Relaxed point defects in BaZn3O4 (P3121)

Each is one defect in a periodic cell, named by the atoms that it adds and removes. Nearby atoms may have rearranged, and its site needn't be the most stable one. Unless it was free, the lattice is the bulk crystal's, which may come from another functional.

O in place of one Ba atom (Ba11O49Zn36, charge -2), loosely relaxed in r2SCAN+rVV10:
96
Lattice="10.8018 0 0 5.4009 9.3546 0 0 0 13.0345" pbc="T T T"
Ba 9.792 7.557 0.001
Ba 1.722 2.844 0.062
O 4.344 2.668 0.595
O 9.703 2.667 0.616
O 7.033 7.325 0.601
O 12.408 7.325 0.648
Zn 4.781 4.502 1.086
Zn 10.253 4.483 1.132
Zn 12.875 9.169 1.072
Zn 7.522 9.087 1.311
O 1.082 1.14 2.014
O 6.562 1.226 2.009
O 3.842 5.893 2.031
Zn 4.582 1.429 2.136
Zn 9.955 1.404 2.141
O 9.255 5.856 2.064
Zn 7.295 6.074 2.114
O 6.489 4.269 2.204
Zn 12.665 6.035 2.172
O 9.297 8.957 2.193
O 14.536 8.962 2.237
O 11.923 4.19 2.29
Zn 7.211 2.792 3.2
Zn 4.551 7.526 3.209
Zn 1.784 2.401 3.336
Zn 9.801 7.499 3.299
O 3.697 2.342 3.617
O 9.032 2.276 3.65
O 6.325 6.921 3.584
O 11.703 6.939 3.666
Ba 10.186 4.619 4.312
Ba 4.745 4.693 4.306
Ba 12.732 9.343 4.282
O 6.331 2.413 4.947
O 14.407 7.064 4.931
O 9.103 6.962 5.039
O 11.715 2.385 5.058
Zn 4.434 1.84 5.345
Zn 7.206 6.72 5.272
Zn 9.92 1.804 5.386
Zn 12.571 6.548 5.417
O 8.975 0.42 6.302
Zn 7.285 3.291 6.446
O 11.88 5.072 6.427
O 6.517 5.16 6.361
O 6.877 8.336 6.433
O 4.073 0.413 6.532
Zn 1.909 3.279 6.487
Zn 9.995 7.898 6.502
O 9.247 3.448 6.579
O 3.875 3.478 6.551
Zn 15.023 7.911 6.559
O 11.983 8.105 6.612
Zn 7.386 0.233 7.546
Zn 2.326 0.374 7.47
Zn 4.846 4.837 7.515
Zn 10.161 4.829 7.543
O 5.819 8.587 7.507
O 7.018 2.072 8.019
O 4.144 6.562 8.022
O 1.708 2.111 8.064
O 9.719 6.673 8.053
Ba 9.889 1.681 8.573
Ba 7.103 6.555 8.59
Ba 4.447 1.879 8.703
Ba 12.437 6.425 8.71
O 10.963 4.275 9.314
O 5.636 4.356 9.322
O 8.349 9.045 9.324
O 13.684 8.972 9.278
Zn 15.032 7.604 9.743
Zn 6.996 3.012 9.764
Zn 12.335 2.984 9.836
Zn 9.635 7.672 9.794
O 8.635 3.062 10.736
O 5.888 7.77 10.733
Zn 7.09 0.009 10.82
O 3.203 3.114 10.798
Zn 4.386 4.696 10.842
Zn 9.779 4.671 10.843
O 11.295 7.78 10.783
O 5.917 1.61 10.93
O 11.316 1.578 10.93
O 8.591 6.261 10.894
Zn 7.114 9.348 10.851
O 13.998 6.283 10.957
Zn 4.231 1.675 11.896
Zn 9.651 1.718 11.887
Zn 6.931 6.402 11.858
Zn 12.336 6.393 11.929
O 2.894 0.351 12.41
O 8.3 0.367 12.352
O 11.005 5.029 12.371
O 5.598 5.066 12.363
Ba 7.12 2.921 12.993
Ba 4.423 7.602 13.028

O in place of one Ba atom (Ba11O49Zn36, charge -4), loosely relaxed in r2SCAN+rVV10:
96
Lattice="10.8018 0 0 5.4009 9.3546 0 0 0 13.0345" pbc="T T T"
Ba 1.712 2.802 0.049
O 7.052 7.263 0.54
O 4.328 2.603 0.606
O 9.671 2.609 0.647
O 12.346 7.258 0.68
Zn 12.863 9.088 1.101
Zn 4.778 4.42 1.153
Zn 10.227 4.424 1.151
Zn 7.489 9.041 1.271
Zn 7.328 5.996 2.01
O 1.111 1.109 2.061
O 6.559 1.151 2.058
O 3.852 5.823 2.066
O 9.294 5.846 2.059
Zn 4.578 1.391 2.166
Zn 9.982 1.368 2.174
O 6.532 4.202 2.225
Zn 12.694 5.959 2.181
O 9.285 8.926 2.166
O 14.549 8.935 2.198
O 11.897 4.147 2.294
Zn 7.218 2.72 3.238
Zn 4.516 7.487 3.192
Zn 10.007 7.496 3.182
Zn 1.822 2.436 3.334
O 6.345 6.946 3.377
O 3.743 2.418 3.606
O 9.067 2.261 3.683
O 11.814 6.914 3.674
Ba 12.84 9.325 4.335
Ba 10.161 4.67 4.36
Ba 4.951 4.768 4.431
Zn 7.432 7.636 4.758
O 9.221 7.1 4.933
O 6.339 2.331 4.985
O 11.745 2.483 5.047
O 14.481 7.113 4.955
Zn 4.4 1.836 5.353
Zn 10.004 1.805 5.434
Zn 12.685 6.586 5.471
O 6.38 8.676 5.824
O 3.738 0.401 6.448
O 9.035 0.458 6.367
O 11.911 5.134 6.442
Zn 7.298 3.258 6.514
Zn 1.945 3.355 6.482
O 3.896 3.484 6.548
O 6.532 5.027 6.506
Zn 9.981 7.998 6.517
Zn 4.667 8.079 6.535
O 9.288 3.478 6.6
O 11.95 8.156 6.6
Zn 1.776 0.411 7.207
Zn 7.449 0.198 7.569
Zn 4.889 4.81 7.591
Zn 10.215 4.867 7.574
O 4.267 6.638 7.911
O 6.971 2.022 8.048
O 1.675 2.206 8.036
O 9.771 6.706 8.013
Ba 7.121 6.7 8.43
O 5.755 8.974 8.38
Ba 4.316 1.727 8.636
Ba 9.806 1.778 8.645
Ba 12.605 6.436 8.738
O 13.605 8.961 9.323
O 10.979 4.326 9.358
O 5.619 4.362 9.393
Zn 15.293 7.944 9.48
O 8.478 9.004 9.468
Zn 6.894 2.956 9.788
Zn 12.314 2.967 9.838
Zn 9.679 7.576 9.8
O 3.188 3.042 10.789
O 8.557 3.022 10.788
O 8.561 6.175 10.835
O 5.88 7.677 10.839
O 11.317 7.674 10.82
Zn 7.043 9.299 10.752
O 5.86 1.532 10.933
Zn 9.736 4.613 10.853
Zn 4.362 4.655 10.876
Zn 12.445 9.297 10.859
O 11.288 1.585 10.976
O 13.936 6.144 11.04
Zn 6.902 6.287 11.8
Zn 4.169 1.603 11.871
Zn 9.617 1.666 11.91
Zn 12.295 6.278 11.965
O 2.81 0.335 12.434
O 8.262 0.32 12.381
O 5.593 4.971 12.421
O 10.934 4.958 12.4
Ba 7.054 2.824 13.013
Ba 4.387 7.503 12.964
Ba 9.721 7.537 12.967

O in place of one Ba atom (Ba11O49Zn36, charge -1, atomic moments summing to 0.9 μB), loosely relaxed in r2SCAN+rVV10:
96
Lattice="10.8018 0 0 5.4009 9.3546 0 0 0 13.0345" pbc="T T T"
Ba 1.722 2.853 0.049
O 4.346 2.675 0.608
O 9.705 2.67 0.623
O 7.032 7.328 0.613
O 12.417 7.324 0.642
Zn 4.785 4.509 1.09
Zn 10.261 4.486 1.128
Zn 12.882 9.169 1.071
Zn 7.526 9.097 1.303
O 1.083 1.143 2.018
O 6.562 1.228 2.007
O 3.845 5.9 2.039
Zn 4.584 1.426 2.136
Zn 9.954 1.407 2.146
O 9.252 5.855 2.059
Zn 7.299 6.076 2.115
O 6.489 4.279 2.223
Zn 12.666 6.038 2.166
O 9.299 8.96 2.187
O 14.545 8.963 2.237
O 11.933 4.191 2.292
Zn 7.205 2.786 3.201
Zn 4.541 7.52 3.21
Zn 1.782 2.399 3.34
Zn 9.808 7.5 3.287
O 3.693 2.329 3.624
O 6.319 6.911 3.593
O 9.022 2.268 3.663
O 11.703 6.942 3.661
Ba 10.195 4.617 4.31
Ba 4.714 4.682 4.312
Ba 12.736 9.337 4.274
O 14.4 7.067 4.943
O 6.314 2.403 4.954
O 9.109 6.96 5.031
O 11.716 2.379 5.064
Zn 7.228 6.675 5.26
Zn 4.425 1.833 5.354
Zn 9.919 1.811 5.396
Zn 12.556 6.553 5.414
O 9.006 0.405 6.323
Zn 7.279 3.289 6.445
O 11.885 5.075 6.432
O 6.514 5.159 6.355
O 6.867 8.343 6.386
O 4.012 0.4 6.527
Zn 1.906 3.281 6.49
Zn 9.993 7.893 6.5
O 9.243 3.441 6.582
O 3.872 3.47 6.564
Zn 15.014 7.914 6.558
O 11.974 8.117 6.616
O 5.86 8.59 7.449
Zn 2.298 0.376 7.478
Zn 4.844 4.832 7.516
Zn 10.166 4.827 7.541
Zn 7.388 0.234 7.555
O 7.017 2.072 8.02
O 4.185 6.596 8.005
O 1.697 2.106 8.066
O 9.729 6.672 8.05
Ba 9.877 1.703 8.599
Ba 7.12 6.524 8.597
Ba 4.44 1.865 8.705
Ba 12.454 6.412 8.705
O 10.967 4.276 9.312
O 5.624 4.353 9.318
O 8.327 9.031 9.304
O 13.686 8.971 9.275
Zn 6.985 3.01 9.774
Zn 12.334 2.987 9.844
Zn 15.032 7.616 9.761
Zn 9.634 7.675 9.791
O 8.634 3.066 10.733
O 5.897 7.769 10.726
Zn 7.091 0.01 10.824
O 3.207 3.109 10.793
Zn 9.783 4.674 10.848
O 11.3 7.78 10.765
O 5.915 1.61 10.931
O 11.314 1.578 10.926
Zn 4.386 4.691 10.855
O 8.592 6.264 10.895
O 14.003 6.282 10.939
Zn 7.116 9.352 10.854
Zn 4.234 1.682 11.907
Zn 9.655 1.721 11.893
Zn 6.936 6.405 11.866
Zn 12.342 6.397 11.918
O 2.895 0.356 12.409
O 8.301 0.373 12.352
O 11.01 5.036 12.369
O 5.598 5.074 12.37
Ba 7.117 2.93 12.991
Ba 4.418 7.61 13.02
Ba 9.795 7.566 13.027

O in place of one Ba atom (Ba11O49Zn36, charge -3, atomic moments summing to 0.9 μB), loosely relaxed in r2SCAN+rVV10:
96
Lattice="10.8018 0 0 5.4009 9.3546 0 0 0 13.0345" pbc="T T T"
Ba 1.722 2.832 0.031
O 4.336 2.619 0.576
O 9.674 2.651 0.632
O 7.028 7.279 0.608
O 12.395 7.285 0.635
Zn 4.773 4.455 1.09
Zn 10.248 4.46 1.128
Zn 12.871 9.116 1.088
Zn 7.498 9.075 1.243
O 1.089 1.132 2.004
O 6.566 1.175 2.038
O 3.843 5.853 2.027
Zn 4.584 1.391 2.127
O 9.269 5.844 2.058
Zn 7.307 6.041 2.113
Zn 9.962 1.391 2.151
O 6.495 4.231 2.208
Zn 12.668 6.02 2.172
O 9.276 8.937 2.153
O 14.555 8.944 2.216
O 11.927 4.175 2.277
Zn 7.205 2.755 3.213
Zn 4.556 7.498 3.186
Zn 1.804 2.402 3.313
Zn 9.824 7.511 3.279
O 3.717 2.355 3.591
O 6.331 6.897 3.561
O 9.041 2.262 3.676
O 11.732 6.965 3.652
Ba 10.208 4.643 4.305
Ba 4.777 4.694 4.315
Ba 12.824 9.348 4.314
O 14.434 7.09 4.923
O 6.316 2.364 4.963
O 11.742 2.421 5.034
O 9.154 6.962 5.02
Zn 4.386 1.8 5.335
Zn 7.246 6.856 5.253
Zn 9.964 1.836 5.425
Zn 12.605 6.601 5.423
O 6.558 5.156 6.331
O 9.132 0.403 6.383
Zn 7.285 3.308 6.44
O 11.926 5.104 6.413
Zn 15.399 7.965 6.45
O 6.527 8.24 6.381
O 3.784 0.399 6.475
Zn 1.936 3.296 6.473
O 3.899 3.496 6.533
Zn 9.949 7.969 6.51
O 9.267 3.492 6.565
O 11.94 8.177 6.586
Zn 1.957 0.27 7.429
Zn 7.466 0.223 7.539
Zn 4.88 4.865 7.49
Zn 10.216 4.878 7.526
O 4.269 6.659 7.933
O 1.68 2.139 8.03
O 7.014 2.072 7.995
O 9.753 6.695 8.032
Ba 4.379 1.798 8.617
Ba 9.804 1.812 8.642
Ba 7.112 6.596 8.566
Ba 12.562 6.463 8.682
O 5.861 8.977 8.712
O 10.987 4.329 9.318
O 5.625 4.365 9.296
O 8.462 9.032 9.348
O 13.617 8.996 9.295
Zn 15.194 7.845 9.577
Zn 6.914 2.979 9.77
Zn 12.335 2.99 9.812
Zn 9.68 7.634 9.793
Zn 7.034 9.343 10.681
O 3.208 3.097 10.76
O 8.576 3.074 10.758
Zn 4.384 4.707 10.811
Zn 9.773 4.659 10.838
O 11.322 7.72 10.793
Zn 12.462 9.335 10.842
O 5.879 1.572 10.905
O 8.592 6.232 10.889
O 13.991 6.252 10.939
O 5.893 7.696 10.857
O 11.293 1.624 10.956
Zn 4.179 1.628 11.84
Zn 9.626 1.709 11.901
Zn 6.942 6.339 11.878
Zn 12.34 6.329 11.906
O 2.827 0.329 12.36
O 8.277 0.357 12.367
O 5.594 5.009 12.369
O 10.989 4.996 12.375
Ba 7.068 2.861 12.998
Ba 4.394 7.552 12.979
Ba 9.774 7.552 13.002

O in place of one Zn atom (Ba12O49Zn35, charge -2), loosely relaxed in r2SCAN+rVV10:
96
Lattice="10.8018 0 0 5.4009 9.3546 0 0 0 13.0345" pbc="T T T"
Ba 1.703 2.858 0.088
O 4.326 2.665 0.612
O 6.979 7.361 0.615
O 9.667 2.646 0.651
O 12.374 7.326 0.658
Zn 4.78 4.496 1.106
Zn 10.177 4.49 1.109
Zn 12.86 9.165 1.105
Zn 7.458 9.129 1.303
O 6.534 1.209 2.045
O 3.836 5.878 2.062
O 9.246 5.888 2.05
Zn 7.282 6.112 2.111
O 1.121 1.174 2.213
Zn 4.556 1.441 2.156
Zn 9.976 1.4 2.178
O 6.522 4.291 2.188
Zn 12.668 6.107 2.192
O 11.873 4.29 2.273
O 9.187 8.986 2.33
O 14.544 8.965 2.252
Zn 7.282 2.795 3.128
Zn 1.811 2.772 3.242
Zn 4.545 7.506 3.209
Zn 9.854 7.468 3.272
O 3.681 2.409 3.649
O 6.38 7.01 3.606
O 9.074 2.27 3.691
O 11.708 6.977 3.686
Ba 4.814 4.742 4.318
Ba 10.112 4.666 4.343
Ba 7.353 0.015 4.368
Ba 2.099 0.111 4.782
O 6.465 2.503 4.89
O 14.412 7.047 4.906
O 11.724 2.494 4.978
O 9.049 6.982 5.017
Zn 4.671 1.982 5.352
Zn 7.186 6.519 5.384
Zn 12.616 6.549 5.42
Zn 9.935 1.862 5.47
O 4.31 0.336 6.134
O 9.135 0.365 6.376
Zn 12.757 3.392 6.374
O 11.831 5.107 6.406
O 6.411 7.947 6.427
Zn 7.318 3.226 6.529
O 3.896 3.504 6.531
O 6.552 5.02 6.45
Zn 10.066 7.844 6.505
Zn 15.317 7.879 6.471
O 9.283 3.413 6.641
O 12.05 8.04 6.646
Zn 7.465 0.143 7.579
O 1.483 1.035 7.614
Zn 4.891 4.804 7.607
Zn 10.156 4.813 7.612
O 6.905 1.946 7.973
O 4.26 6.639 8.041
O 1.586 2.477 8.08
O 9.729 6.667 8.062
Ba 4.081 1.492 8.508
Ba 9.905 1.64 8.643
Ba 7.085 6.818 8.587
Ba 12.504 6.38 8.688
O 13.665 8.95 9.336
O 10.909 4.349 9.404
O 5.647 4.364 9.361
Zn 6.837 2.862 9.705
Zn 14.99 7.585 9.803
O 8.489 8.911 9.765
Zn 9.697 7.473 9.895
Zn 12.249 3.094 9.985
O 8.537 2.973 10.714
O 3.166 3.091 10.804
Zn 4.389 4.643 10.84
O 11.363 7.669 10.824
O 5.826 7.805 10.797
Zn 12.437 9.325 10.841
O 5.81 1.521 10.879
Zn 9.67 4.582 10.908
Zn 1.68 0.001 10.978
O 11.296 1.604 10.996
O 8.558 6.17 11.007
O 13.991 6.222 10.973
Zn 4.162 1.659 11.855
Zn 9.596 1.698 11.903
Zn 12.323 6.322 11.95
Zn 6.878 6.396 11.871
O 8.249 0.357 12.379
O 10.974 4.981 12.388
O 5.559 5.063 12.393
O 2.818 0.432 12.574
Ba 7.033 2.891 12.942
Ba 9.75 7.623 13.024
Ba 15.166 7.574 13.032

O in place of one Zn atom (Ba12O49Zn35, charge -4), relaxed in r2SCAN+rVV10:
96
Lattice="10.8018 0 0 5.4009 9.3546 0 0 0 13.0345" pbc="T T T"
Ba 1.719 2.822 0.032
O 4.34 2.685 0.627
O 9.664 2.651 0.654
O 7.015 7.334 0.653
O 12.361 7.333 0.678
Zn 4.79 4.496 1.121
Zn 10.211 4.48 1.111
Zn 12.887 9.162 1.1
Zn 7.477 9.145 1.227
O 6.55 1.196 2.047
Zn 4.561 1.426 2.114
O 3.858 5.887 2.073
O 9.296 5.877 2.068
Zn 7.328 6.084 2.113
O 1.135 1.167 2.196
Zn 9.994 1.408 2.164
O 6.536 4.284 2.205
Zn 12.701 6.094 2.179
O 14.573 8.974 2.248
O 11.92 4.27 2.261
O 9.215 8.969 2.346
Zn 7.284 2.789 3.136
Zn 1.839 2.76 3.246
Zn 4.566 7.512 3.22
Zn 9.942 7.46 3.247
O 3.709 2.398 3.628
O 6.401 6.978 3.575
O 9.097 2.315 3.658
O 11.781 6.955 3.699
Ba 7.406 0.002 4.349
Ba 10.213 4.684 4.343
Ba 4.808 4.759 4.334
Ba 2.14 0.052 4.602
O 6.467 2.467 4.891
O 14.486 7.121 4.948
O 11.765 2.44 5.001
O 9.113 6.978 4.983
Zn 7.248 6.488 5.339
Zn 9.932 1.906 5.432
Zn 4.656 1.976 5.358
Zn 12.719 6.573 5.483
O 4.184 0.374 6.187
O 9.117 0.438 6.34
O 6.525 7.959 6.295
O 6.55 5.029 6.41
O 11.895 5.114 6.411
Zn 1.931 3.323 6.524
Zn 7.331 3.254 6.503
O 3.914 3.504 6.487
Zn 10.049 7.895 6.502
O 9.294 3.514 6.563
Zn 4.657 8.04 6.631
O 12.029 8.097 6.606
Zn 7.464 0.194 7.56
Zn 4.865 4.814 7.578
Zn 10.201 4.874 7.602
O 6.915 2.014 7.957
O 4.193 6.596 7.957
O 9.737 6.717 8.047
O 1.666 2.364 8.135
Ba 4.122 1.588 8.542
Ba 7.048 6.821 8.549
Ba 9.874 1.79 8.632
Ba 12.539 6.452 8.734
O 5.611 8.987 8.704
O 5.621 4.367 9.338
O 13.511 8.981 9.319
O 10.915 4.41 9.401
Zn 15.127 7.851 9.625
Zn 6.845 2.91 9.71
O 8.517 8.991 9.737
Zn 12.322 3.12 9.88
Zn 9.664 7.511 9.883
Zn 1.34 0 10.36
O 8.518 3.015 10.748
O 3.193 3.14 10.837
Zn 4.391 4.725 10.834
O 5.822 1.569 10.886
Zn 9.698 4.597 10.908
O 5.841 7.644 10.935
O 11.316 7.69 10.865
Zn 12.4 9.343 10.86
O 11.29 1.679 11.017
O 8.582 6.176 10.986
O 13.969 6.254 10.995
Zn 4.147 1.639 11.823
Zn 9.595 1.709 11.892
Zn 6.917 6.362 11.898
Zn 12.319 6.328 11.956
O 8.251 0.369 12.379
O 5.582 5.026 12.416
O 10.979 4.987 12.405
O 2.905 0.444 12.623
Ba 7.023 2.881 12.955
Ba 4.382 7.565 12.994
Ba 9.727 7.633 13.003

O in place of one Zn atom (Ba12O49Zn35, charge -1, atomic moments summing to 0.9 μB), loosely relaxed in r2SCAN+rVV10:
96
Lattice="10.8018 0 0 5.4009 9.3546 0 0 0 13.0345" pbc="T T T"
Ba 1.709 2.864 0.095
O 4.325 2.665 0.607
O 6.989 7.347 0.606
O 9.679 2.652 0.665
O 12.374 7.322 0.655
Zn 4.786 4.501 1.092
Zn 10.187 4.495 1.107
Zn 12.859 9.162 1.11
Zn 7.461 9.123 1.264
O 6.53 1.203 2.055
O 3.837 5.873 2.057
O 9.252 5.885 2.054
Zn 7.287 6.102 2.109
O 1.131 1.169 2.192
Zn 4.556 1.439 2.154
Zn 9.982 1.394 2.179
O 6.514 4.287 2.197
Zn 12.672 6.099 2.191
O 11.875 4.279 2.289
O 9.186 8.979 2.318
O 14.549 8.961 2.251
Zn 7.274 2.789 3.14
Zn 4.539 7.494 3.205
Zn 1.798 2.76 3.257
Zn 9.867 7.46 3.261
O 6.377 6.998 3.605
O 9.074 2.27 3.689
O 3.669 2.389 3.658
O 11.712 6.961 3.693
Ba 4.808 4.72 4.319
Ba 10.111 4.654 4.346
Ba 7.373 0.007 4.36
Ba 2.129 0.056 4.654
O 6.459 2.49 4.91
O 14.414 7.043 4.914
O 11.731 2.413 5.02
O 9.043 6.978 5.007
Zn 4.663 1.955 5.35
Zn 7.174 6.533 5.392
Zn 12.615 6.54 5.429
Zn 9.893 1.865 5.464
O 4.241 0.353 6.186
Zn 1.984 3.365 6.338
O 9.146 0.372 6.411
O 11.861 5.067 6.422
O 6.42 8.002 6.423
Zn 7.311 3.241 6.534
O 6.534 5.036 6.451
Zn 10.042 7.861 6.492
Zn 15.324 7.887 6.466
O 9.278 3.425 6.643
O 3.89 3.482 6.57
O 12.029 8.044 6.634
Zn 7.464 0.134 7.567
Zn 4.866 4.832 7.598
Zn 10.148 4.843 7.589
O 1.569 0.888 7.863
O 6.964 1.963 8.009
O 4.253 6.659 8.04
O 1.581 2.285 8.07
O 9.721 6.682 8.053
Ba 4.263 1.564 8.537
Ba 7.069 6.787 8.574
Ba 9.801 1.693 8.7
Ba 12.49 6.394 8.69
O 5.628 4.357 9.346
O 13.647 8.957 9.339
O 10.918 4.309 9.362
Zn 6.863 2.917 9.747
O 8.437 8.99 9.662
Zn 14.984 7.607 9.805
Zn 9.667 7.542 9.85
Zn 12.237 3.099 10.019
O 8.551 3.009 10.74
O 3.171 3.077 10.76
Zn 4.378 4.655 10.834
O 11.324 7.7 10.807
O 5.833 7.812 10.781
O 5.823 1.545 10.886
Zn 9.679 4.625 10.884
Zn 12.433 9.334 10.857
Zn 1.664 0.012 10.963
O 11.283 1.615 10.991
O 8.56 6.22 10.954
O 13.98 6.232 10.965
Zn 4.171 1.667 11.863
Zn 9.603 1.708 11.94
Zn 12.313 6.344 11.94
Zn 6.883 6.401 11.855
O 8.25 0.364 12.384
O 10.974 4.985 12.371
O 5.564 5.061 12.374
O 2.825 0.42 12.535
Ba 7.045 2.89 12.97
Ba 9.755 7.61 13.023
Ba 15.169 7.578 13.027

O in place of one Zn atom (Ba12O49Zn35, charge -3, atomic moments summing to 0.9 μB), relaxed in r2SCAN+rVV10:
96
Lattice="10.8018 0 0 5.4009 9.3546 0 0 0 13.0345" pbc="T T T"
Ba 1.705 2.881 0.034
O 4.325 2.654 0.602
O 7.006 7.343 0.635
O 9.651 2.668 0.656
O 12.373 7.338 0.661
Zn 4.774 4.484 1.103
Zn 10.195 4.493 1.112
Zn 12.881 9.168 1.103
Zn 7.462 9.161 1.199
O 6.546 1.203 2.052
Zn 4.568 1.439 2.136
O 3.842 5.878 2.058
O 9.272 5.893 2.054
Zn 7.306 6.095 2.113
O 1.136 1.189 2.168
Zn 9.99 1.424 2.166
O 6.519 4.286 2.189
Zn 12.68 6.113 2.18
O 14.57 8.981 2.249
O 11.895 4.293 2.272
O 9.196 8.984 2.288
Zn 7.281 2.8 3.132
Zn 1.824 2.781 3.243
Zn 4.554 7.507 3.199
Zn 9.9 7.474 3.23
O 3.693 2.401 3.627
O 6.384 6.99 3.591
O 9.085 2.301 3.677
O 11.744 6.989 3.683
Ba 4.805 4.747 4.323
Ba 10.168 4.685 4.342
Ba 7.403 0.02 4.359
Ba 2.122 0.067 4.596
O 6.457 2.484 4.891
O 14.443 7.088 4.91
O 11.755 2.443 4.992
O 9.079 7.002 4.977
Zn 4.648 1.984 5.358
Zn 7.215 6.539 5.371
Zn 12.657 6.567 5.442
Zn 9.938 1.891 5.452
O 4.178 0.373 6.166
O 9.164 0.4 6.378
O 6.552 5.048 6.414
O 11.882 5.102 6.394
O 6.483 8.017 6.372
Zn 1.923 3.313 6.518
Zn 7.325 3.261 6.504
O 3.907 3.515 6.496
Zn 4.588 7.924 6.501
Zn 10.051 7.9 6.491
O 9.29 3.486 6.586
O 12.037 8.095 6.609
Zn 7.484 0.186 7.564
Zn 4.875 4.811 7.582
Zn 10.203 4.86 7.592
O 6.927 2.002 7.956
O 4.231 6.616 7.97
O 9.751 6.706 8.029
O 1.637 2.315 8.107
Ba 4.125 1.572 8.523
Ba 7.099 6.771 8.578
Ba 9.881 1.768 8.667
Ba 12.544 6.434 8.698
O 5.775 8.933 8.957
O 5.64 4.373 9.339
O 13.581 8.98 9.32
O 10.916 4.398 9.391
Zn 6.844 2.897 9.708
Zn 15.106 7.762 9.669
O 8.57 8.969 9.732
Zn 12.324 3.099 9.847
Zn 9.716 7.496 9.862
Zn 1.585 0.036 10.736
O 8.526 3.011 10.733
O 3.185 3.145 10.818
Zn 4.392 4.711 10.819
O 11.357 7.678 10.841
Zn 12.423 9.34 10.846
O 5.82 1.551 10.886
Zn 9.706 4.596 10.907
O 5.863 7.717 10.932
O 11.292 1.693 11.031
O 8.58 6.18 10.985
O 14.005 6.281 10.96
Zn 4.134 1.647 11.808
Zn 9.597 1.711 11.904
Zn 12.342 6.331 11.939
Zn 6.922 6.353 11.906
O 8.252 0.371 12.381
O 5.569 5.044 12.402
O 10.979 5.013 12.404
O 2.79 0.426 12.492
Ba 7.023 2.876 12.944
Ba 9.752 7.634 12.983
Ba 15.173 7.574 13.01

O in place of one Zn atom (Ba12O49Zn35, charge +1, atomic moments summing to 0.9 μB), relaxed in r2SCAN+rVV10:
96
Lattice="10.8018 0 0 5.4009 9.3546 0 0 0 13.0345" pbc="T T T"
Ba 4.373 7.574 0.025
Ba 9.795 7.62 0.006
Ba 1.709 2.904 0.082
O 4.313 2.658 0.629
O 7.017 7.356 0.624
O 9.67 2.668 0.688
O 12.397 7.328 0.653
Zn 4.795 4.496 1.114
Zn 10.184 4.494 1.131
Zn 12.878 9.167 1.139
Zn 7.491 9.156 1.204
O 1.151 1.179 2.143
O 6.541 1.207 2.089
O 3.844 5.868 2.075
O 9.252 5.893 2.06
Zn 7.297 6.098 2.117
Zn 4.573 1.435 2.174
Zn 9.989 1.396 2.187
O 6.511 4.3 2.24
Zn 12.678 6.093 2.178
O 11.886 4.279 2.289
O 9.193 8.975 2.296
O 14.57 8.956 2.274
Zn 1.799 2.757 3.249
Zn 7.267 2.796 3.181
Zn 4.521 7.466 3.219
Zn 9.902 7.451 3.235
O 6.371 6.97 3.629
O 3.656 2.343 3.684
O 9.07 2.266 3.706
O 11.735 6.959 3.689
Ba 10.14 4.645 4.331
Ba 4.756 4.694 4.327
Ba 7.404 0.001 4.363
Ba 2.122 0.02 4.555
O 6.429 2.478 4.948
O 14.418 7.039 4.949
O 11.74 2.369 5.023
O 9.062 6.984 4.991
Zn 7.233 6.46 5.34
Zn 4.64 1.916 5.375
Zn 12.594 6.534 5.426
Zn 9.894 1.862 5.471
O 4.101 0.374 6.268
O 9.174 0.364 6.438
Zn 1.963 3.27 6.392
O 6.535 5.046 6.433
O 11.897 5.03 6.426
O 6.422 7.89 6.373
Zn 7.323 3.234 6.529
Zn 10.037 7.908 6.466
Zn 15.311 7.901 6.473
O 9.28 3.445 6.629
O 3.874 3.469 6.616
O 12.013 8.056 6.642
Zn 7.476 0.14 7.58
Zn 4.853 4.832 7.589
Zn 10.201 4.838 7.561
O 6.998 1.981 8.025
O 9.683 6.692 8.011
O 1.494 0.631 8.131
O 4.34 6.685 8.051
O 1.644 2.134 8.158
Ba 4.351 1.635 8.565
Ba 12.619 6.373 8.642
Ba 7.053 6.635 8.615
Ba 9.764 1.747 8.713
O 2.317 0.031 9.143
O 5.612 4.345 9.338
O 13.675 8.959 9.341
O 10.935 4.369 9.369
Zn 6.868 2.941 9.774
Zn 9.861 7.146 9.832
Zn 15.013 7.638 9.835
Zn 12.257 3.1 9.985
O 8.529 3.041 10.773
O 3.18 3.102 10.774
O 11.343 7.721 10.79
O 5.872 7.788 10.802
Zn 7.072 0.003 10.852
O 5.838 1.544 10.896
Zn 9.706 4.569 10.948
Zn 4.386 4.668 10.857
O 8.561 6.24 10.93
Zn 1.5 0.065 11.023
O 11.23 1.697 11.015
O 14.001 6.254 10.963
Zn 4.193 1.724 11.881
Zn 12.344 6.349 11.942
Zn 6.897 6.394 11.903
Zn 9.577 1.721 11.977
O 2.847 0.38 12.386
O 8.254 0.36 12.404
O 10.966 5.027 12.389
O 5.581 5.055 12.393
Ba 7.037 2.882 13.015
